Relaxed structures: P-6m2 MoP(10-10) on Fm-3m KCl(100)

2 cells of MoP(10-10) on 1 of KCl(100), with [1-21-3] along [011]; the film is strained by −1.9% and −3.4% in the plane and +1.7% along its normal. The learned potential PET-MAD placed the film on the substrate, for up to three pairs of terminations. DFT then relaxed up to 6 Å on each side of the interface, with the rest of the substrate held and the rest of the film rigid, and the same atoms of each slab alone.

The interface (6 Cl, 6 K, 10 Mo and 10 P atoms), relaxed in r2SCAN+rVV10:
32
Lattice="4.4126 0 0 0 4.4126 0 0 0 44.8" pbc="T T F"
Cl 4.41 0.002 6.982
K 2.205 2.208 7.008
K 0.007 0.005 10.1
Cl 2.209 2.209 10.101
Cl 0 0 13.225
K 2.206 2.206 13.225
K 0 0 16.345
Cl 2.206 2.206 16.345
K 2.21 2.202 19.451
Cl 0.003 4.409 19.46
Cl 2.222 2.204 22.535
K 0.013 4.41 22.567
P 0.069 2.195 25.563
P 2.275 4.402 25.563
Mo 2.275 2.195 26.683
Mo 0.069 4.401 26.675
P 1.173 1.092 28.504
P 3.379 3.297 28.505
Mo 3.38 1.091 29.488
Mo 1.172 3.298 29.488
P 0.069 2.195 31.355
P 2.276 4.401 31.355
Mo 2.276 2.196 32.325
Mo 0.069 4.402 32.325
P 1.172 1.092 34.197
P 3.379 3.298 34.197
Mo 3.38 1.091 35.164
Mo 1.174 3.298 35.164
P 0.073 2.192 37.066
P 2.279 4.398 37.066
Mo 2.28 2.192 37.845
Mo 0.074 4.399 37.845

The strained slab of P-6m2 MoP(10-10) alone (10 Mo and 10 P atoms), relaxed in r2SCAN+rVV10:
20
Lattice="4.4126 0 0 0 4.4126 0 0 0 25.6" pbc="T T F"
P 0.075 2.192 6.606
P 2.281 4.399 6.606
Mo 2.281 2.192 7.714
Mo 0.075 4.399 7.714
P 1.178 1.089 9.541
P 3.384 3.295 9.541
Mo 3.384 1.089 10.524
Mo 1.178 3.295 10.524
P 0.075 2.192 12.391
P 2.281 4.398 12.391
Mo 2.281 2.193 13.361
Mo 0.075 4.399 13.361
P 1.178 1.089 15.232
P 3.384 3.295 15.232
Mo 3.386 1.089 16.2
Mo 1.179 3.295 16.2
P 0.079 2.189 18.102
P 2.285 4.395 18.102
Mo 2.285 2.19 18.881
Mo 0.079 4.396 18.881
